Relaxed surfaces of Fe3AlSi2 (P4/mmm)

Miller indices refer to the conventional cell with roughly a = 2.8 Å, c = 8.4 Å. A slab's termination, or an adsorbate's site, needn't be the most stable one. Unless it was free, the lattice is the bulk crystal's, which may come from another functional.

A (110) slab with Fe6Si6 beyond the crystal's formula (4 Al, 18 Fe and 14 Si atoms), relaxed in r2SCAN:
36
Lattice="3.9006 0 0 0 8.3114 0 0 0 23.8916" pbc="T T F"
Si 1.95 1.357 7.074
Fe 0 2.734 7.064
Si 1.95 4.156 7.138
Fe 0 5.577 7.064
Si 1.95 6.955 7.074
Fe 0 0 7.154
Si 0 1.398 9.01
Fe 1.95 2.689 9.005
Al 0 4.156 9.027
Fe 1.95 5.623 9.005
Si 0 6.913 9.01
Fe 1.95 0 9.07
Fe 0 0 10.973
Si 1.95 1.389 10.976
Fe 0 2.663 10.963
Al 1.95 4.156 10.977
Fe 0 5.649 10.963
Si 1.95 6.923 10.976
Fe 1.95 0 12.919
Si 0 1.389 12.915
Fe 1.95 2.663 12.929
Al 0 4.156 12.915
Fe 1.95 5.649 12.929
Si 0 6.923 12.915
Fe 0 0 14.822
Si 1.95 1.398 14.881
Fe 0 2.689 14.886
Al 1.95 4.156 14.865
Fe 0 5.623 14.886
Si 1.95 6.913 14.881
Fe 1.95 0 16.737
Si 0 1.357 16.818
Fe 1.95 2.734 16.828
Si 0 4.156 16.754
Fe 1.95 5.577 16.828
Si 0 6.955 16.818

A (110) slab with Fe6Si6 beyond the crystal's formula (10 Al, 36 Fe and 26 Si atoms), relaxed in r2SCAN:
72
Lattice="7.8012 0 0 0 8.3114 0 0 0 23.8916" pbc="T T F"
Al 5.851 4.156 6.98
Si 1.95 1.314 7.084
Si 5.851 1.4 7.067
Fe 0.068 2.693 7.059
Fe 3.833 2.693 7.057
Fe 0.068 5.619 7.059
Fe 3.833 5.619 7.057
Si 5.851 6.912 7.067
Si 1.95 6.997 7.084
Fe 3.919 0 7.157
Fe 7.783 0 7.158
Si 1.95 4.156 7.16
Si 3.902 1.397 9.012
Si 7.8 1.396 9.014
Fe 1.95 2.68 9.022
Fe 5.851 2.679 9.016
Al 3.908 4.156 9
Al 7.794 4.156 9.002
Fe 1.95 5.631 9.022
Fe 5.851 5.633 9.016
Si 3.902 6.914 9.012
Si 7.8 6.915 9.014
Fe 1.95 0 9.083
Fe 5.851 0 9.064
Fe 0.001 0 10.978
Fe 3.899 0 10.973
Si 1.95 1.393 10.985
Si 5.851 1.39 10.97
Fe 0 2.664 10.965
Fe 3.901 2.666 10.961
Al 1.95 4.156 10.975
Al 5.851 4.156 10.973
Fe 0 5.648 10.965
Fe 3.901 5.646 10.961
Si 1.95 6.918 10.985
Si 5.851 6.921 10.97
Fe 1.952 0 12.919
Fe 5.85 0 12.914
Si 0 1.39 12.921
Si 3.901 1.393 12.906
Fe 1.95 2.666 12.931
Fe 5.851 2.664 12.926
Al 0 4.156 12.919
Al 3.901 4.156 12.916
Fe 1.95 5.646 12.931
Fe 5.851 5.648 12.926
Si 0 6.921 12.921
Si 3.901 6.918 12.906
Fe 0 0 14.827
Fe 3.901 0 14.809
Si 1.949 1.397 14.88
Si 5.853 1.396 14.877
Fe 0 2.679 14.875
Fe 3.901 2.68 14.87
Al 1.943 4.156 14.892
Al 5.858 4.156 14.889
Fe 0 5.633 14.875
Fe 3.901 5.631 14.87
Si 1.949 6.914 14.88
Si 5.853 6.915 14.877
Fe 1.932 0 16.735
Fe 5.869 0 16.734
Si 3.901 4.156 16.732
Si 3.901 1.314 16.807
Si 0 1.4 16.824
Fe 2.018 2.693 16.834
Fe 5.783 2.693 16.833
Fe 2.018 5.619 16.834
Fe 5.783 5.619 16.833
Si 0 6.912 16.824
Si 3.901 6.997 16.807
Al 0 4.156 16.912

A (110) slab (6 Al, 18 Fe and 12 Si atoms), relaxed in r2SCAN:
36
Lattice="3.9006 0 0 0 8.3114 0 0 0 23.8916" pbc="T T F"
Al 1.95 4.156 6.992
Si 1.95 1.358 7.079
Fe 0 2.643 7.058
Fe 0 5.668 7.058
Si 1.95 6.954 7.079
Fe 0 0 7.161
Si 0 1.394 9.021
Fe 1.95 2.671 9.029
Al 0 4.156 8.974
Fe 1.95 5.64 9.029
Si 0 6.917 9.021
Fe 1.95 0 9.076
Fe 0 0 10.979
Si 1.95 1.395 10.978
Fe 0 2.668 10.964
Al 1.95 4.156 10.97
Fe 0 5.643 10.964
Si 1.95 6.917 10.978
Fe 1.95 0 12.913
Si 0 1.395 12.914
Fe 1.95 2.668 12.928
Al 0 4.156 12.922
Fe 1.95 5.643 12.928
Si 0 6.917 12.914
Fe 0 0 14.816
Si 1.95 1.394 14.87
Fe 0 2.671 14.863
Al 1.95 4.156 14.917
Fe 0 5.64 14.863
Si 1.95 6.917 14.87
Fe 1.95 0 16.73
Si 0 1.358 16.812
Fe 1.95 2.643 16.833
Fe 1.95 5.668 16.833
Si 0 6.954 16.812
Al 0 4.156 16.9

A (110) slab with AlFeSi2 beyond the crystal's formula (12 Al, 34 Fe and 24 Si atoms), relaxed in r2SCAN:
70
Lattice="7.8012 0 0 0 8.3114 0 0 0 23.8916" pbc="T T F"
Fe 0 2.66 7.044
Al 1.98 4.152 7.001
Al 5.82 4.152 7
Si 1.926 1.345 7.088
Si 5.874 1.345 7.086
Fe 3.9 2.544 7.071
Fe -0.001 5.656 7.072
Si 1.928 6.978 7.091
Si 5.871 6.978 7.086
Fe 0 0.016 7.17
Fe 3.9 8.258 7.182
Al 3.901 4.152 8.933
Si 0.001 1.405 9.024
Si 3.9 1.377 9.046
Fe 1.957 2.68 9.029
Fe 5.844 2.679 9.027
Al 0 4.14 8.972
Fe 1.941 5.647 9.03
Fe 5.861 5.647 9.026
Si 0 6.941 9.021
Si 3.901 6.924 9.028
Fe 1.951 8.308 9.087
Fe 5.849 8.307 9.083
Fe 3.901 5.633 10.931
Fe 0.001 0.001 10.981
Si 1.949 1.407 10.987
Si 5.852 1.396 10.978
Fe 3.902 2.674 10.962
Fe 7.8 2.676 10.966
Al 1.951 4.148 10.975
Al 5.85 4.153 10.968
Fe 0 5.643 10.968
Si 1.952 6.922 10.991
Si 5.849 6.923 10.989
Fe 3.9 8.31 10.983
Fe 1.951 0.002 12.909
Si 0.002 1.388 12.903
Si 3.899 1.389 12.901
Fe 5.851 2.668 12.924
Al 0.001 4.158 12.924
Al 3.9 4.163 12.916
Fe 1.949 5.637 12.929
Fe 5.852 5.636 12.926
Si 3.902 6.904 12.905
Si 7.8 6.916 12.914
Fe 5.85 8.31 12.911
Fe 1.95 2.679 12.96
Fe 0.002 0.004 14.808
Fe 3.9 0.004 14.805
Si 1.951 6.935 14.846
Si 1.95 1.387 14.863
Si 5.851 1.37 14.87
Fe 3.91 2.665 14.861
Fe 7.791 2.664 14.865
Al 5.851 4.171 14.919
Fe 0.007 5.632 14.865
Fe 3.894 5.631 14.862
Si 5.85 6.906 14.867
Al 1.95 4.16 14.959
Fe 1.951 0.054 16.709
Fe 5.851 8.296 16.721
Si 3.922 1.334 16.801
Si 7.781 1.333 16.806
Fe 5.852 2.655 16.82
Fe 5.851 5.651 16.848
Fe 1.951 5.767 16.821
Si 3.925 6.966 16.803
Si 7.778 6.966 16.806
Al 0.031 4.16 16.892
Al 3.871 4.159 16.89

A (110) slab with Al2 beyond the crystal's formula (14 Al, 36 Fe and 24 Si atoms), relaxed in r2SCAN:
74
Lattice="3.9006 0 0 0 16.6227 0 0 0 27.7922" pbc="T T F"
Al 0 4.156 7.203
Al 1.95 12.467 8.935
Si 1.95 1.371 8.985
Fe 0 2.64 8.993
Al 1.95 4.156 9.046
Fe 0 5.671 8.993
Si 1.95 6.941 8.985
Si 1.95 9.645 9.019
Fe 0 10.938 8.998
Fe 0 13.996 8.998
Si 1.95 15.289 9.019
Fe 0 0.024 9.105
Fe 0 8.287 9.105
Al 0 4.156 10.95
Al 0 12.467 10.908
Fe 1.95 0.003 11.02
Si 0 1.379 10.996
Fe 1.95 2.666 10.977
Fe 1.95 5.645 10.977
Si 0 6.933 10.996
Fe 1.95 8.308 11.02
Si 0 9.701 10.965
Fe 1.95 10.98 10.964
Fe 1.95 13.954 10.964
Si 0 15.233 10.965
Fe 0 -0.001 12.933
Si 1.95 1.395 12.934
Fe 0 2.668 12.927
Al 1.95 4.156 12.928
Fe 0 5.643 12.927
Si 1.95 6.916 12.934
Fe 0 8.313 12.933
Si 1.95 9.706 12.917
Fe 0 10.98 12.903
Al 1.95 12.467 12.906
Fe 0 13.955 12.903
Si 1.95 15.228 12.917
Fe 1.95 0.001 14.86
Si 0 1.394 14.875
Fe 1.95 2.668 14.889
Al 0 4.156 14.887
Fe 1.95 5.643 14.889
Si 0 6.917 14.875
Fe 1.95 8.31 14.86
Si 0 9.706 14.858
Fe 1.95 10.98 14.866
Al 0 12.467 14.864
Fe 1.95 13.954 14.866
Si 0 15.228 14.858
Si 1.95 1.39 16.827
Fe 0 2.669 16.828
Fe 0 5.642 16.828
Si 1.95 6.922 16.827
Fe 0 8.315 16.772
Si 1.95 9.69 16.796
Fe 0 10.978 16.815
Al 1.95 12.467 16.842
Fe 0 13.957 16.815
Si 1.95 15.244 16.796
Fe 0 16.619 16.772
Al 1.95 4.156 16.885
Fe 1.95 8.335 18.687
Al 0 12.467 18.746
Fe 1.95 16.599 18.687
Si 0 1.334 18.774
Fe 1.95 2.626 18.794
Fe 1.95 5.685 18.794
Si 0 6.978 18.774
Si 0 9.682 18.808
Fe 1.95 10.951 18.8
Fe 1.95 13.983 18.8
Si 0 15.252 18.808
Al 0 4.156 18.857
Al 1.95 12.467 20.59

A (110) slab with Al3Fe3 beyond the crystal's formula (14 Al, 36 Fe and 22 Si atoms), relaxed in r2SCAN:
72
Lattice="7.8012 0 0 0 8.3114 0 0 0 23.8916" pbc="T T F"
Al 1.95 6.97 6.933
Al 5.851 4.115 6.998
Al 1.951 4.176 6.986
Fe 3.962 5.626 7.048
Fe 7.74 5.625 7.047
Si 1.95 1.33 7.074
Si 5.851 1.396 7.083
Fe 0.014 2.646 7.06
Fe 3.886 2.646 7.061
Si 5.851 6.955 7.096
Fe 3.958 0.036 7.156
Fe 7.744 0.036 7.156
Si -0.001 1.393 9.027
Si 3.901 1.393 9.029
Fe 1.951 2.67 9.022
Fe 5.851 2.673 9.041
Al 0 4.153 8.979
Al 3.901 4.154 8.98
Fe 1.951 5.631 9.031
Fe 5.851 5.641 9.041
Si 0.014 6.913 8.985
Si 3.887 6.913 8.987
Fe 1.95 0.008 9.088
Fe 5.851 0.001 9.091
Si 1.951 1.394 10.976
Si 5.851 1.392 10.986
Fe 0 2.668 10.964
Fe 3.901 2.669 10.966
Al 1.951 4.156 10.965
Al 5.85 4.156 10.976
Fe 0 5.647 10.958
Fe 3.901 5.647 10.961
Si 1.951 6.916 10.977
Si 5.85 6.92 10.979
Fe 0.001 8.309 10.977
Fe 3.9 8.309 10.978
Fe 1.951 0.002 12.913
Fe 5.85 0.002 12.915
Si 0.001 1.391 12.912
Si 3.9 1.395 12.914
Fe 1.95 2.664 12.93
Fe 5.851 2.664 12.934
Al 0.001 4.155 12.915
Al 3.9 4.156 12.926
Fe 1.95 5.643 12.926
Fe 5.851 5.644 12.928
Si 0 6.919 12.906
Si 3.9 6.917 12.915
Fe 0 -0.001 14.801
Fe 3.9 8.303 14.804
Si 1.964 1.398 14.905
Si 5.837 1.398 14.907
Fe 0 2.671 14.851
Fe 3.9 2.68 14.86
Al 1.95 4.158 14.911
Al 5.851 4.158 14.913
Fe 0 5.638 14.851
Fe 3.9 5.642 14.869
Si 1.95 6.918 14.863
Si 5.851 6.918 14.864
Fe 1.893 8.276 16.735
Fe 5.909 8.275 16.736
Si 0 1.357 16.796
Fe 1.889 2.685 16.844
Fe 5.912 2.686 16.845
Fe 1.965 5.666 16.831
Fe 5.837 5.665 16.832
Si 0 6.916 16.808
Si 3.901 6.981 16.817
Al 3.9 4.136 16.906
Al 0 4.197 16.894
Al 3.901 1.341 16.958

A (110) slab with Al3FeSi2 beyond the crystal's formula (8 Al, 16 Fe and 12 Si atoms), relaxed in r2SCAN:
36
Lattice="3.9006 0 0 0 8.3114 0 0 0 23.8916" pbc="T T F"
Al 0 5.633 6.812
Si 1.95 1.333 6.947
Fe 0 2.565 7.046
Al 1.95 3.918 6.999
Si 1.95 7.164 7.11
Fe 0 8.292 7.163
Fe 1.95 5.62 8.866
Fe 1.95 2.65 9.021
Al 0 4.091 9.011
Si 0 1.389 9.054
Si 0 6.972 9.085
Fe 1.95 8.299 9.081
Fe 0 5.629 10.923
Fe 0 0.002 10.991
Si 1.95 1.399 11.001
Fe 0 2.67 10.996
Al 1.95 4.15 10.957
Si 1.95 6.907 10.957
Si 0 1.405 12.934
Al 0 4.161 12.935
Fe 1.95 5.642 12.895
Si 0 6.912 12.891
Fe 1.95 8.309 12.901
Fe 1.95 2.683 12.969
Fe 0 0.012 14.81
Si 1.95 1.34 14.807
Si 1.95 6.922 14.837
Al 1.95 4.221 14.88
Fe 0 5.661 14.871
Fe 0 2.691 15.025
Fe 1.95 0.019 16.729
Si 0 1.147 16.781
Fe 1.95 5.746 16.846
Al 0 4.394 16.892
Si 0 6.978 16.945
Al 1.95 2.678 17.08

A (110) slab with Al4Fe2Si8 beyond the crystal's formula (14 Al, 32 Fe and 28 Si atoms), relaxed in r2SCAN:
74
Lattice="7.8012 0 0 0 8.3114 0 0 0 25.8419" pbc="T T F"
Al 1.557 4.365 7.022
Al 6.244 4.365 7.022
Si 1.547 1.084 7.139
Si 6.255 1.084 7.139
Fe 0 2.611 7.056
Si 1.282 6.991 7.103
Si 6.519 6.991 7.103
Fe 1.99 2.663 8.897
Fe 5.811 2.663 8.897
Al 3.901 4.178 8.917
Fe 1.982 5.689 8.965
Fe 5.819 5.689 8.965
Si 0 1.399 9.073
Si 3.901 1.356 9.06
Al 0 4.143 9.065
Si 0 6.936 9.15
Si 3.901 6.964 9.067
Fe 1.988 8.301 9.087
Fe 5.813 8.301 9.087
Fe 3.901 2.687 10.944
Al 1.969 4.156 10.933
Al 5.832 4.156 10.933
Fe 0 0.01 10.99
Fe 3.901 0.007 11.026
Si 1.966 1.407 10.96
Si 5.835 1.407 10.96
Fe 0 2.673 10.964
Fe 0 5.624 10.977
Fe 3.901 5.634 10.97
Si 1.963 6.912 11.008
Si 5.838 6.912 11.008
Fe 1.935 0 12.921
Fe 5.866 0 12.921
Si 0 1.387 12.923
Si 3.901 1.406 12.913
Fe 1.941 2.673 12.907
Fe 5.86 2.673 12.907
Al 0 4.156 12.921
Al 3.901 4.156 12.921
Fe 1.941 5.638 12.935
Fe 5.86 5.638 12.935
Si 0 6.924 12.919
Si 3.901 6.906 12.928
Si 1.963 1.399 14.834
Si 5.838 1.399 14.834
Fe 3.901 8.304 14.816
Fe 0 2.687 14.865
Fe 3.901 2.678 14.871
Al 1.969 4.155 14.909
Al 5.832 4.155 14.909
Fe 0 5.639 14.877
Fe 3.901 5.624 14.898
Si 1.966 6.904 14.882
Si 5.835 6.904 14.882
Fe 0 8.302 14.852
Si 0 1.376 16.692
Fe 1.988 0.011 16.755
Fe 5.813 0.011 16.755
Si 3.901 1.347 16.775
Al 0 4.168 16.777
Si 0 6.912 16.769
Si 3.901 6.955 16.782
Fe 1.982 2.623 16.877
Fe 5.819 2.623 16.877
Al 3.901 4.133 16.925
Fe 1.99 5.649 16.945
Fe 5.811 5.649 16.945
Si 1.282 1.321 18.739
Si 6.519 1.321 18.739
Si 1.547 7.227 18.703
Si 6.255 7.227 18.703
Al 1.557 3.946 18.82
Al 6.244 3.946 18.82
Fe 0 5.7 18.786

A (110) slab with Al8Si4 beyond the crystal's formula (18 Al, 30 Fe and 24 Si atoms), relaxed in r2SCAN:
72
Lattice="3.9006 0 0 0 16.6227 0 0 0 23.8916" pbc="T T F"
Al 0 0 6.196
Al 0 5.624 6.72
Al 0 10.999 6.72
Fe 0 2.404 7.029
Al 1.95 3.893 6.968
Al 1.95 12.73 6.968
Fe 0 14.218 7.029
Si 1.95 1.295 7.134
Si 1.95 7.099 7.087
Si 1.95 9.524 7.087
Si 1.95 15.328 7.134
Fe 0 8.311 7.193
Fe 1.95 5.611 8.873
Fe 1.95 11.011 8.873
Fe 1.95 2.64 9.004
Al 0 4.084 8.978
Al 0 12.539 8.978
Fe 1.95 13.983 9.004
Fe 1.95 0 9.131
Si 0 1.365 9.057
Si 0 6.939 9.083
Fe 1.95 8.311 9.067
Si 0 9.684 9.083
Si 0 15.258 9.057
Fe 0 5.626 10.946
Fe 0 10.997 10.946
Fe 0 0 10.991
Si 1.95 1.406 11.005
Fe 0 2.677 10.963
Al 1.95 4.147 10.954
Si 1.95 6.896 10.975
Fe 0 8.311 10.988
Si 1.95 9.727 10.975
Al 1.95 12.476 10.954
Fe 0 13.946 10.963
Si 1.95 15.217 11.005
Fe 1.95 0 12.901
Si 0 1.406 12.887
Fe 1.95 2.677 12.928
Al 0 4.147 12.938
Fe 1.95 5.626 12.946
Si 0 6.896 12.916
Fe 1.95 8.311 12.903
Si 0 9.727 12.916
Fe 1.95 10.997 12.946
Al 0 12.476 12.938
Fe 1.95 13.946 12.928
Si 0 15.217 12.887
Fe 0 0 14.761
Si 1.95 1.365 14.834
Si 1.95 6.939 14.809
Fe 0 8.311 14.825
Si 1.95 9.684 14.809
Si 1.95 15.258 14.834
Fe 0 2.64 14.888
Al 1.95 4.084 14.913
Al 1.95 12.539 14.913
Fe 0 13.983 14.888
Fe 0 5.611 15.019
Fe 0 11.011 15.019
Fe 1.95 8.311 16.699
Si 0 1.295 16.758
Si 0 7.099 16.805
Si 0 9.524 16.805
Si 0 15.328 16.758
Fe 1.95 2.404 16.863
Al 0 3.893 16.924
Al 0 12.73 16.924
Fe 1.95 14.218 16.863
Al 1.95 5.624 17.172
Al 1.95 10.999 17.172
Al 1.95 0 17.696

A (110) slab with Al8Si4 beyond the crystal's formula (18 Al, 30 Fe and 24 Si atoms), relaxed in r2SCAN:
72
Lattice="7.8012 0 0 3.9006 8.3114 0 0 0 23.8916" pbc="T T F"
Al 3.904 0 6.145
Al 7.806 2.559 6.525
Al 3.905 5.753 6.525
Fe 3.901 2.423 7.012
Al 1.952 4.157 7.005
Al 5.853 4.154 7.005
Fe 7.802 5.888 7.012
Fe 0.002 0 7.179
Si 1.982 1.277 7.161
Si 5.825 1.281 7.157
Si 5.882 7.034 7.161
Si 9.725 7.03 7.157
Si 3.902 1.382 9.044
Fe 1.938 2.676 8.965
Fe 5.864 2.677 8.965
Al 3.901 4.128 8.952
Al 7.802 4.183 8.952
Fe 5.839 5.635 8.965
Fe 9.764 5.635 8.965
Si 7.802 6.929 9.044
Fe 1.912 0 9.099
Fe 5.887 0 9.09
Si 7.8 1.374 9.082
Si 3.899 6.937 9.082
Fe 3.911 0 10.944
Fe 7.79 0 11.022
Si 1.949 1.418 10.989
Si 5.852 1.404 10.996
Fe 3.902 2.673 10.957
Fe 7.8 2.688 10.952
Al 1.95 4.156 10.961
Al 5.851 4.155 10.961
Fe 3.899 5.623 10.952
Fe 7.803 5.638 10.957
Si 5.849 6.894 10.989
Si 9.753 6.908 10.996
Fe 1.962 0 12.869
Fe 5.841 0 12.948
Si 3.899 1.404 12.896
Si 7.803 1.418 12.902
Fe 1.952 2.688 12.939
Fe 5.849 2.673 12.934
Al 3.901 4.155 12.931
Al 7.801 4.156 12.931
Fe 5.853 5.623 12.939
Fe 9.75 5.638 12.934
Si 3.902 6.894 12.902
Si 7.8 6.908 12.896
Fe 0.038 0 14.793
Fe 3.865 0 14.802
Si 1.951 1.374 14.809
Si 5.85 1.382 14.848
Si 5.852 6.937 14.809
Si 9.751 6.929 14.848
Fe 3.888 2.677 14.927
Fe 7.814 2.676 14.927
Al 5.85 4.128 14.939
Al 9.751 4.183 14.939
Fe 3.913 5.635 14.927
Fe 7.788 5.635 14.927
Fe 1.948 0 16.713
Si 3.927 1.281 16.735
Si 7.77 1.277 16.731
Si 3.869 7.034 16.731
Si 7.828 7.03 16.735
Fe 5.85 2.423 16.879
Al 3.899 4.154 16.886
Al 7.799 4.157 16.886
Fe 9.751 5.888 16.879
Al 1.946 2.559 17.367
Al 5.847 5.753 17.367
Al 5.848 0 17.746

A (110) slab with Al6Si2 beyond the crystal's formula (16 Al, 30 Fe and 22 Si atoms), relaxed in r2SCAN:
68
Lattice="3.9006 0 0 0 16.6227 0 0 0 29.7425" pbc="T T F"
Al 0 5.686 8.617
Al 1.95 3.839 8.976
Si 1.95 7.26 9.047
Al 1.95 12.472 9.152
Fe 1.95 5.643 10.803
Si 0 1.344 10.916
Fe 1.95 2.577 10.941
Al 0 4.074 10.938
Si 0 9.691 10.95
Fe 1.95 13.984 10.943
Si 0 15.266 10.949
Si 0 6.994 11.027
Fe 1.95 8.352 11.02
Fe 1.95 10.949 10.96
Al 0 12.471 11.003
Fe 1.95 16.62 11.052
Si 1.95 1.364 12.95
Fe 0 2.653 12.909
Al 1.95 4.135 12.863
Fe 0 5.633 12.865
Si 1.95 6.917 12.891
Fe 0 10.99 12.943
Al 1.95 12.473 12.911
Fe 0 13.951 12.928
Si 1.95 15.238 12.94
Fe 0 8.322 12.954
Si 1.95 9.723 12.984
Fe 0 16.612 12.965
Al 0 4.148 14.847
Fe 1.95 5.635 14.829
Si 0 6.911 14.846
Fe 1.95 0 14.871
Si 0 1.396 14.867
Fe 1.95 2.667 14.865
Fe 1.95 8.311 14.871
Si 0 9.712 14.897
Fe 1.95 10.988 14.913
Al 0 12.475 14.896
Fe 1.95 13.956 14.878
Si 0 15.227 14.876
Fe 0 0.011 16.777
Si 1.95 1.384 16.802
Fe 0 2.672 16.814
Al 1.95 4.15 16.832
Fe 0 5.632 16.799
Si 1.95 6.9 16.759
Fe 0 8.301 16.788
Fe 0 13.969 16.833
Si 1.95 15.259 16.793
Si 1.95 9.706 16.852
Fe 0 10.99 16.878
Al 1.95 12.488 16.88
Fe 1.95 0.003 18.691
Al 0 4.152 18.739
Fe 1.95 8.271 18.723
Si 0 9.628 18.716
Si 0 1.357 18.794
Fe 1.95 2.639 18.8
Fe 1.95 5.674 18.783
Si 0 6.932 18.793
Al 0 12.548 18.804
Fe 1.95 14.045 18.802
Si 0 15.279 18.826
Fe 1.95 10.98 18.94
Al 1.95 4.15 20.591
Si 1.95 9.363 20.696
Al 1.95 12.784 20.767
Al 0 10.936 21.125
